Relaxed structures: P63/mmc Ti2AlC(0001) on Fd-3m C(111)

9 cells of Ti2AlC(0001) on 13 of C(111), with [1-210] along [3-41]; the film is strained by −0.9% and −0.9% in the plane and +0.5% along its normal. The learned potential PET-MAD placed the film on the substrate, for up to three pairs of terminations. DFT then relaxed up to 6 Å on each side of the interface, with the rest of the substrate held and the rest of the film rigid, and the same atoms of each slab alone.

The interface (18 Al, 200 C, 13 H and 36 Ti atoms), relaxed in r2SCAN+rVV10:
267
Lattice="-2.5165 8.7173 0 -6.2911 -6.5379 0 0 0 40.32" pbc="T T F"
H -6.29 -3.632 6.559
H -3.773 -3.632 6.559
H -7.548 -1.453 6.559
H -5.031 -1.453 6.559
H -2.515 -1.453 6.559
H -6.29 0.726 6.559
H -3.773 0.726 6.559
H -1.257 0.726 6.559
H -7.548 2.905 6.559
H -5.031 2.905 6.559
H -2.515 2.905 6.559
H -3.773 5.085 6.559
H -2.515 7.264 6.559
C -6.291 -3.633 7.66
C -3.774 -3.633 7.66
C -7.549 -1.453 7.66
C -5.032 -1.453 7.66
C -2.516 -1.453 7.66
C -6.291 0.726 7.66
C -3.774 0.726 7.66
C -1.258 0.726 7.66
C -7.549 2.905 7.66
C -5.032 2.905 7.66
C -2.516 2.905 7.66
C -3.774 5.085 7.66
C -2.516 7.264 7.66
C -6.291 -5.086 8.144
C -5.032 -2.906 8.144
C -6.291 -0.727 8.144
C -3.774 -0.727 8.144
C -1.258 -0.727 8.144
C -7.549 1.452 8.144
C -5.032 1.452 8.144
C -2.516 1.452 8.144
C -6.29 3.632 8.144
C -3.774 3.632 8.144
C -1.258 3.632 8.144
C -5.032 5.811 8.144
C -2.516 5.811 8.144
C -6.291 -5.085 9.686
C -5.033 -2.906 9.686
C -6.291 -0.727 9.686
C -3.775 -0.727 9.686
C -1.258 -0.727 9.686
C -7.549 1.453 9.686
C -5.033 1.453 9.686
C -2.516 1.453 9.686
C -6.291 3.632 9.686
C -3.775 3.632 9.686
C -1.258 3.632 9.686
C -5.033 5.811 9.686
C -2.516 5.811 9.686
C -5.033 -4.359 10.198
C -6.291 -2.18 10.198
C -3.774 -2.18 10.198
C -7.549 0 10.198
C -5.033 0 10.198
C -2.516 0 10.198
C 0 -0.001 10.198
C -6.291 2.179 10.198
C -3.774 2.179 10.198
C -1.258 2.179 10.198
C -5.033 4.358 10.198
C -2.516 4.358 10.198
C -3.774 6.538 10.198
C -5.033 -4.359 11.736
C -6.291 -2.179 11.736
C -3.775 -2.179 11.736
C -7.549 0 11.736
C -5.033 0 11.736
C -2.517 0 11.736
C 0 0 11.736
C -6.291 2.179 11.736
C -3.775 2.179 11.736
C -1.258 2.179 11.736
C -5.033 4.359 11.736
C -2.517 4.359 11.736
C -3.775 6.538 11.736
C -6.291 -3.632 12.249
C -3.775 -3.632 12.249
C -7.549 -1.453 12.249
C -5.033 -1.453 12.249
C -2.517 -1.453 12.249
C -6.291 0.726 12.249
C -3.775 0.726 12.249
C -1.258 0.726 12.249
C -7.549 2.906 12.249
C -5.033 2.906 12.249
C -2.517 2.906 12.249
C -3.775 5.085 12.249
C -2.517 7.264 12.249
C -6.291 -3.632 13.79
C -3.775 -3.632 13.79
C -7.549 -1.453 13.79
C -5.033 -1.453 13.79
C -2.517 -1.453 13.79
C -6.291 0.726 13.79
C -3.775 0.726 13.79
C -1.258 0.726 13.79
C -7.549 2.906 13.79
C -5.033 2.906 13.79
C -2.517 2.906 13.79
C -3.775 5.085 13.79
C -2.517 7.264 13.79
C -6.291 -5.085 14.304
C -5.033 -2.906 14.304
C -6.291 -0.726 14.304
C -3.775 -0.726 14.304
C -1.258 -0.726 14.304
C -7.549 1.453 14.304
C -5.033 1.453 14.304
C -2.517 1.453 14.304
C -6.291 3.632 14.304
C -3.775 3.632 14.304
C -1.258 3.632 14.304
C -5.033 5.812 14.304
C -2.517 5.812 14.304
C -6.291 -5.085 15.845
C -5.033 -2.906 15.845
C -6.291 -0.726 15.845
C -3.775 -0.726 15.845
C -1.258 -0.726 15.845
C -7.549 1.453 15.845
C -5.033 1.453 15.845
C -2.517 1.453 15.845
C -6.291 3.632 15.845
C -3.775 3.632 15.845
C -1.258 3.632 15.845
C -5.033 5.812 15.845
C -2.517 5.812 15.845
C -5.033 -4.359 16.359
C -6.291 -2.179 16.359
C -3.775 -2.179 16.359
C -7.549 0 16.359
C -5.033 0 16.359
C -2.517 0 16.359
C 0 0 16.359
C -6.291 2.179 16.359
C -3.775 2.179 16.359
C -1.258 2.179 16.359
C -5.033 4.359 16.359
C -2.517 4.359 16.359
C -3.775 6.538 16.359
C -5.038 -4.362 17.905
C -6.29 -2.178 17.924
C -3.772 -2.183 17.911
C -7.546 0.002 17.912
C -5.026 -0.004 17.906
C -2.518 -0.004 17.906
C -0.004 0.001 17.905
C -6.289 2.176 17.892
C -3.771 2.182 17.892
C -1.26 2.179 17.912
C -5.036 4.359 17.892
C -2.519 4.366 17.906
C -3.772 6.542 17.906
C -6.299 -3.635 18.424
C -3.783 -3.637 18.404
C -5.023 -1.459 18.425
C -2.51 -1.457 18.419
C -7.549 -1.445 18.424
C -6.282 0.721 18.403
C -3.765 0.727 18.401
C -1.267 0.721 18.417
C -7.555 2.897 18.398
C -5.032 2.906 18.381
C -2.514 2.915 18.404
C -3.78 5.096 18.4
C -2.515 7.273 18.419
C -5.033 2.907 19.92
C -3.788 -3.656 19.964
C -6.298 -3.639 20.011
C -5.024 -1.455 20.013
C -2.524 -1.461 20.005
C -7.55 -1.443 20.012
C -6.264 0.729 19.963
C -3.766 0.744 19.96
C -1.26 0.736 20.002
C -7.538 2.891 19.955
C -2.53 2.93 19.964
C -3.792 5.084 19.957
C -2.507 7.261 20.005
C -4.997 1.477 20.399
C -6.29 3.591 20.396
C -3.812 3.652 20.399
C -6.282 -5.116 20.489
C -5.04 -2.941 20.5
C -6.258 -0.713 20.504
C -3.754 -0.704 20.49
C -1.259 -0.727 20.525
C -7.503 1.439 20.457
C -2.525 1.5 20.461
C -1.284 3.655 20.502
C -5.068 5.778 20.46
C -2.545 5.817 20.492
Ti -6.631 -3.856 22.338
Ti -4.681 -1.647 22.338
Ti -7.568 -1.073 22.341
Ti -2.549 0.383 22.324
Ti -5.637 1.148 22.349
Ti -8.453 2.003 22.324
Ti -3.221 3.242 22.349
Ti -4.097 6.298 22.328
Ti -6.241 4.286 22.355
C -2.937 -1.262 23.524
C -0.867 0.978 23.534
C -3.825 1.635 23.481
C -6.726 2.472 23.485
C -4.55 4.568 23.479
C -2.481 6.781 23.538
C -5.028 -3.37 23.595
C -5.905 -0.51 23.599
C -1.654 3.842 23.594
Ti -5.032 2.891 24.637
Ti -5.455 -5.085 24.688
Ti -3.33 -2.91 24.689
Ti -6.293 -2.194 24.719
Ti -1.263 -0.739 24.688
Ti -4.196 -0.016 24.687
Ti -7.152 0.725 24.688
Ti -2.101 2.141 24.69
Ti -2.926 5.072 24.689
Al -6.711 -3.886 26.965
Al -4.614 -1.707 26.965
Al -7.55 -0.98 26.965
Al -2.517 0.473 26.965
Al -5.452 1.199 26.965
Al -8.388 1.926 26.965
Al -3.355 3.378 26.965
Al -6.291 4.105 26.965
Al -4.194 6.284 26.965
Ti -5.452 -5.095 29.22
Ti -3.355 -2.916 29.22
Ti -6.291 -2.19 29.22
Ti -1.258 -0.737 29.22
Ti -4.194 -0.01 29.22
Ti -7.13 0.716 29.22
Ti -2.097 2.169 29.22
Ti -5.033 2.896 29.22
Ti -2.936 5.075 29.22
C -5.032 -3.399 30.374
C -2.935 -1.22 30.374
C -5.871 -0.494 30.374
C -0.838 0.959 30.374
C -3.774 1.686 30.374
C -6.71 2.412 30.374
C -1.677 3.865 30.374
C -4.612 4.591 30.374
C -2.515 6.771 30.374
Ti -6.71 -3.883 31.544
Ti -4.613 -1.704 31.544
Ti -7.548 -0.977 31.544
Ti -2.516 0.476 31.544
Ti -5.452 1.202 31.544
Ti -8.387 1.928 31.544
Ti -3.354 3.381 31.544
Ti -6.29 4.108 31.544
Ti -4.193 6.287 31.544
Al -5.45 -5.09 33.787
Al -3.353 -2.91 33.787
Al -6.289 -2.184 33.787
Al -1.256 -0.731 33.787
Al -4.192 -0.005 33.787
Al -7.128 0.722 33.787
Al -2.095 2.175 33.787
Al -5.031 2.901 33.787
Al -2.934 5.081 33.787

The strained slab of P63/mmc Ti2AlC(0001) alone (18 Al, 18 C and 36 Ti atoms), relaxed in r2SCAN+rVV10:
72
Lattice="-2.5165 8.7173 0 -6.2911 -6.5379 0 0 0 25.6" pbc="T T F"
Ti -6.721 -3.888 7.098
Ti -4.624 -1.708 7.098
Ti -7.56 -0.982 7.098
Ti -2.527 0.471 7.098
Ti -5.463 1.197 7.098
Ti -8.399 1.924 7.098
Ti -3.366 3.377 7.098
Ti -6.302 4.103 7.098
Ti -4.205 6.282 7.098
C -5.043 -3.402 8.23
C -2.946 -1.222 8.23
C -5.882 -0.496 8.23
C -0.849 0.957 8.23
C -3.785 1.683 8.23
C -6.721 2.41 8.23
C -1.688 3.863 8.23
C -4.624 4.589 8.23
C -2.527 6.769 8.23
Ti -5.463 -5.097 9.406
Ti -3.365 -2.917 9.406
Ti -6.301 -2.191 9.406
Ti -1.268 -0.738 9.406
Ti -4.204 -0.012 9.406
Ti -7.14 0.715 9.406
Ti -2.107 2.168 9.406
Ti -5.043 2.894 9.406
Ti -2.946 5.073 9.406
Al -6.72 -3.881 11.68
Al -4.623 -1.702 11.68
Al -7.559 -0.975 11.68
Al -2.526 0.478 11.68
Al -5.462 1.204 11.68
Al -8.398 1.931 11.68
Al -3.365 3.383 11.68
Al -6.301 4.11 11.68
Al -4.204 6.289 11.68
Ti -5.462 -5.09 13.935
Ti -3.364 -2.911 13.935
Ti -6.3 -2.185 13.935
Ti -1.267 -0.732 13.935
Ti -4.203 -0.005 13.935
Ti -7.139 0.721 13.935
Ti -2.106 2.174 13.935
Ti -5.042 2.901 13.935
Ti -2.945 5.08 13.935
C -5.041 -3.394 15.089
C -2.944 -1.215 15.089
C -5.88 -0.489 15.089
C -0.847 0.964 15.089
C -3.783 1.691 15.089
C -6.719 2.417 15.089
C -1.686 3.87 15.089
C -4.622 4.596 15.089
C -2.525 6.776 15.089
Ti -6.719 -3.878 16.259
Ti -4.622 -1.699 16.259
Ti -7.558 -0.972 16.259
Ti -2.525 0.481 16.259
Ti -5.461 1.207 16.259
Ti -8.397 1.933 16.259
Ti -3.364 3.386 16.259
Ti -6.3 4.113 16.259
Ti -4.203 6.292 16.259
Al -5.46 -5.085 18.503
Al -3.363 -2.905 18.503
Al -6.298 -2.179 18.503
Al -1.266 -0.726 18.503
Al -4.201 0 18.503
Al -7.137 0.727 18.503
Al -2.104 2.18 18.503
Al -5.04 2.906 18.503
Al -2.943 5.086 18.503
